Relaxed structures from a DFT study of the aqueous cleavage of the Si-O bond of Si(OH)2-O in the ring Si(OH)2O(Si(OH)2O) (a cluster model of strained SiO2) by acid hydrolysis with H3O⁺; 3 further explicit waters

They can include metastable forms and fragments. Learned potentials proposed many of the starting structures.

The reactants' complex (13 H, 10 O and 2 Si atoms, charge +1, singlet), relaxed in B3LYP-D4 in a continuum of water:
25
pbc="F F F"
O -2.254 -0.599 1.28
Si -2.342 0.006 -0.205
O -3.835 0.527 -0.524
O -1.782 -0.934 -1.472
Si -0.541 0.129 -1.823
O -0.56 0.828 -3.275
O 0.951 -0.441 -1.627
O -1.1 1.103 -0.556
O 2.764 1.287 -0.18
O 1.435 -2.193 0.316
O 0.259 -0.695 2.254
O 0.741 1.652 1.311
H -1.364 -0.703 1.714
H -4.44 0.764 0.196
H -1.341 1.314 -3.582
H 1.132 -1.126 -0.921
H 3.103 2.082 -0.622
H 2.34 0.752 -0.882
H 0.004 1.642 0.634
H 2.382 -2.386 0.418
H 1.013 -3.057 0.173
H 0.451 -0.965 3.166
H 0.745 -1.319 1.655
H 0.628 0.761 1.801
H 1.614 1.572 0.752

The products' complex (13 H, 10 O and 2 Si atoms, charge +1, singlet), relaxed in B3LYP-D4 in a continuum of water:
25
pbc="F F F"
O 1.537 3.157 1.175
Si 0.995 1.638 0.992
O 2.199 0.577 0.585
O -0.059 1.492 -0.23
Si -1.254 0.898 -1.136
O -2.143 2.092 -1.793
O -2.099 -0.107 -0.155
O 0.319 1.268 2.422
O 1.334 -1.962 0.509
O -0.722 -1.275 1.924
O 0.575 -2.396 -1.852
O -0.701 -0.011 -2.38
H 1.981 3.607 0.441
H 3.036 0.618 1.076
H -2.437 2.837 -1.246
H -2.887 -0.557 -0.496
H 0.509 -1.83 1.093
H 1.006 -2.173 -0.466
H 1.772 -1.061 0.483
H -1.173 -1.884 2.53
H -1.387 -0.989 1.255
H 0.072 -1.591 -2.12
H -0.051 -3.135 -1.922
H -0.087 0.373 2.482
H -0.336 0.417 -3.17

An intermediate (13 H, 10 O and 2 Si atoms, charge +1, singlet), relaxed in B3LYP-D4 in a continuum of water:
25
pbc="F F F"
O 2.013 2.785 -0.936
Si 1.658 1.352 -0.264
O 2.442 0.224 -1.144
O 1.76 1.244 1.357
Si 0.046 0.778 1.548
O 0.292 -0.729 2.178
O -0.403 2.016 2.541
O 0.037 0.944 -0.17
O 1.023 -1.89 -2.316
O -1.796 0.387 1.426
O -2.522 -1.838 0.183
O -1.144 -0.709 -1.757
H 1.769 3.605 -0.478
H 3.242 0.461 -1.64
H 1.222 -0.951 2.331
H 0.327 2.582 2.832
H 1.635 -1.207 -1.957
H -0.316 -1.268 -2.047
H 1.222 -1.946 -3.264
H -2.088 -0.48 1.012
H -2.309 0.507 2.243
H -2.18 -2.667 0.557
H -3.478 -1.97 0.069
H -1.702 -1.259 -1.128
H -0.748 0.027 -1.174

An intermediate (13 H, 10 O and 2 Si atoms, charge +1, singlet), relaxed in B3LYP-D4 in a continuum of water:
25
pbc="F F F"
O -0.035 3.471 0.4
Si -0.703 2.039 0.795
O -1.007 2.242 2.383
O -1.993 1.562 -0.127
Si -1.323 0.084 -0.682
O -2.656 -0.33 -1.661
O -1.416 -1.286 0.323
O 0.097 0.689 0.349
O 0.469 -2.396 1.508
O 2.202 -0.701 0.69
O -0.243 -0.063 -1.985
O 2.169 -0.675 -1.867
H 0.259 3.611 -0.513
H -1.411 1.511 2.875
H -3.504 0.031 -1.368
H -2.111 -1.913 0.068
H 1.28 -1.812 1.28
H -0.361 -1.924 1.037
H 0.337 -2.365 2.473
H 2.924 -0.346 1.233
H 1.451 -0.015 0.664
H 2.724 0.03 -2.248
H -0.659 -0.339 -2.817
H 2.361 -0.72 -0.861
H 1.15 -0.383 -1.948

An intermediate (13 H, 10 O and 2 Si atoms, charge +1, singlet), relaxed in B3LYP-D4 in a continuum of water:
25
pbc="F F F"
O -0.851 0.748 -2.821
Si -0.641 1.668 -1.511
O -0.054 3.096 -1.988
O -1.82 1.614 -0.416
Si -0.986 0.74 0.924
O -1.255 1.95 2.019
O -1.943 -0.616 0.787
O 0.337 0.886 -0.352
O 0.11 -0.081 1.97
O -0.759 -3.047 0.119
O 1.364 -2.097 1.147
O 2.526 -0.443 -0.615
H -0.507 1.023 -3.686
H 0.106 3.806 -1.346
H -1.788 2.687 1.686
H -2.686 -0.511 0.174
H 1.233 0.399 -0.433
H 0.878 -1.27 1.569
H 0.652 0.49 2.534
H -1.15 -3.794 0.6
H -1.3 -2.258 0.362
H 0.586 -2.607 0.697
H 1.916 -1.688 0.426
H 2.694 -0.689 -1.54
H 3.339 -0.008 -0.305
